Relaxed structures from a DFT study of CH3N adsorbed on Si-terminated C49-TiSi2(021) (axes a < c < b)

They can include metastable forms and reference structures, such as a clean host or a free molecule. Learned potentials proposed many of the starting structures, and made any amorphous part.

A slab (CH3NSi60Ti30), relaxed in rev-vdW-DF2 with the first 50 atoms held:
95
Lattice="11.7086 0 0 -1.6479 11.592 0 0 0 25" pbc="T T F"
Si 1.822 2.099 6
Si 10.859 4.418 6
Si 8.188 6.736 6
Si 5.517 9.055 6
Si 2.845 11.373 6
Si 8.806 2.053 6.371
Si 6.135 4.371 6.371
Si 3.464 6.689 6.371
Si 0.793 9.008 6.371
Si 9.83 11.326 6.371
Ti 7.108 0.096 7.026
Ti 4.437 2.414 7.026
Ti 1.766 4.732 7.026
Ti -0.906 7.051 7.026
Ti 8.132 9.369 7.026
Ti 11.299 2.226 7.299
Ti 8.627 4.544 7.299
Ti 5.956 6.863 7.299
Ti 3.285 9.181 7.299
Ti 0.614 11.499 7.299
Si 9.6 0.269 7.954
Si 6.929 2.587 7.954
Si 4.258 4.906 7.954
Si 1.586 7.224 7.954
Si -1.085 9.543 7.954
Si 4.876 0.222 8.325
Si 2.205 2.541 8.325
Si -0.466 4.859 8.325
Si 8.571 7.177 8.325
Si 5.9 9.496 8.325
Si 0.732 0.844 9.162
Si 9.77 3.162 9.162
Si 7.098 5.481 9.162
Si 4.427 7.799 9.162
Si 1.756 10.117 9.162
Si 7.717 0.797 9.533
Si 5.045 3.115 9.533
Si 2.374 5.434 9.533
Si -0.297 7.752 9.533
Si 8.74 10.07 9.533
Ti 3.347 1.158 10.188
Ti 0.676 3.477 10.188
Ti 9.713 5.795 10.188
Ti 7.042 8.114 10.188
Ti 4.371 10.432 10.188
Ti 10.209 0.97 10.46
Ti 7.538 3.289 10.46
Ti 4.866 5.607 10.46
Ti 2.195 7.926 10.46
Ti -0.476 10.244 10.46
Si 5.842 1.339 11.137
Si 3.171 3.657 11.141
Si 0.503 5.973 11.141
Si 9.541 8.29 11.137
Si 6.871 10.614 11.134
Si 1.149 1.312 11.509
Si 10.174 3.64 11.509
Si 7.512 5.95 11.505
Si 4.847 8.283 11.522
Si 2.162 10.593 11.505
Si 8.697 1.95 12.323
Si 6.008 4.278 12.344
Si 3.388 6.602 12.337
Si 0.719 8.869 12.344
Si 9.744 11.204 12.323
Si 1.212 4.094 12.749
Si 3.917 1.837 12.812
Si 10.305 6.455 12.812
Si 7.642 8.793 12.816
Si 4.959 11.122 12.816
Ti 11.23 2.147 13.308
Ti 8.569 4.498 13.327
Ti 5.957 6.813 13.333
Ti 3.236 9.175 13.333
Ti 0.576 11.435 13.327
Ti 6.445 2.076 13.622
Ti 10.185 8.991 13.622
Ti 7.502 11.343 13.611
Ti 3.667 4.425 13.678
Ti 1.193 6.572 13.678
Si 2.083 2.389 14.327
Si -0.598 4.716 14.327
Si 4.794 0.144 14.357
Si 8.505 7.085 14.357
Si 5.859 9.449 14.377
Si 8.874 2.166 14.638
Si 9.933 11.409 14.638
Si 6.152 4.508 14.661
Si 3.743 7.011 14.702
Si 0.926 9.044 14.661
N 2.607 5.702 15.068
H 1.576 4.513 16.479
C 2.298 5.344 16.464
H 3.206 5.024 17.003
H 1.852 6.198 17.003

A slab (CH3NSi60Ti30), relaxed in rev-vdW-DF2 with the first 50 atoms held:
95
Lattice="11.7086 0 0 -1.6479 11.592 0 0 0 25" pbc="T T F"
Si 1.822 2.099 6
Si 10.859 4.418 6
Si 8.188 6.736 6
Si 5.517 9.055 6
Si 2.845 11.373 6
Si 8.806 2.053 6.371
Si 6.135 4.371 6.371
Si 3.464 6.689 6.371
Si 0.793 9.008 6.371
Si 9.83 11.326 6.371
Ti 7.108 0.096 7.026
Ti 4.437 2.414 7.026
Ti 1.766 4.732 7.026
Ti -0.906 7.051 7.026
Ti 8.132 9.369 7.026
Ti 11.299 2.226 7.299
Ti 8.627 4.544 7.299
Ti 5.956 6.863 7.299
Ti 3.285 9.181 7.299
Ti 0.614 11.499 7.299
Si 9.6 0.269 7.954
Si 6.929 2.587 7.954
Si 4.258 4.906 7.954
Si 1.586 7.224 7.954
Si -1.085 9.543 7.954
Si 4.876 0.222 8.325
Si 2.205 2.541 8.325
Si -0.466 4.859 8.325
Si 8.571 7.177 8.325
Si 5.9 9.496 8.325
Si 0.732 0.844 9.162
Si 9.77 3.162 9.162
Si 7.098 5.481 9.162
Si 4.427 7.799 9.162
Si 1.756 10.117 9.162
Si 7.717 0.797 9.533
Si 5.045 3.115 9.533
Si 2.374 5.434 9.533
Si -0.297 7.752 9.533
Si 8.74 10.07 9.533
Ti 3.347 1.158 10.188
Ti 0.676 3.477 10.188
Ti 9.713 5.795 10.188
Ti 7.042 8.114 10.188
Ti 4.371 10.432 10.188
Ti 10.209 0.97 10.46
Ti 7.538 3.289 10.46
Ti 4.866 5.607 10.46
Ti 2.195 7.926 10.46
Ti -0.476 10.244 10.46
Si 5.854 1.349 11.137
Si 3.168 3.663 11.128
Si 0.496 5.97 11.138
Si 9.536 8.287 11.138
Si 6.875 10.608 11.129
Si 1.143 1.322 11.508
Si 10.181 3.638 11.513
Si 7.511 5.955 11.513
Si 4.843 8.274 11.508
Si 2.135 10.555 11.488
Si 8.706 1.955 12.346
Si 6.053 4.257 12.346
Si 3.371 6.579 12.32
Si 0.683 8.882 12.332
Si 9.733 11.218 12.321
Si 3.908 1.838 12.755
Si 1.255 4.138 12.812
Si 10.284 6.454 12.822
Si 7.614 8.78 12.812
Si 4.964 11.083 12.756
Ti 11.258 2.169 13.323
Ti 8.569 4.477 13.338
Ti 5.906 6.814 13.322
Ti 3.243 9.109 13.333
Ti 0.548 11.448 13.333
Ti 3.787 4.37 13.607
Ti 1.117 6.677 13.613
Ti 10.148 9.001 13.614
Ti 7.488 11.32 13.609
Ti 6.413 1.991 13.765
Si 4.685 0.003 14.276
Si 2.134 2.435 14.367
Si -0.543 4.751 14.37
Si 8.474 7.086 14.37
Si 5.805 9.41 14.367
Si 3.548 6.777 14.637
Si 0.865 9.091 14.649
Si 9.905 11.423 14.637
Si 8.912 2.146 14.664
Si 6.211 4.487 14.663
N 5.614 1.073 15.282
C 5.669 1.16 16.728
H 6.407 1.917 17.033
H 4.687 1.448 17.144
H 5.96 0.193 17.175
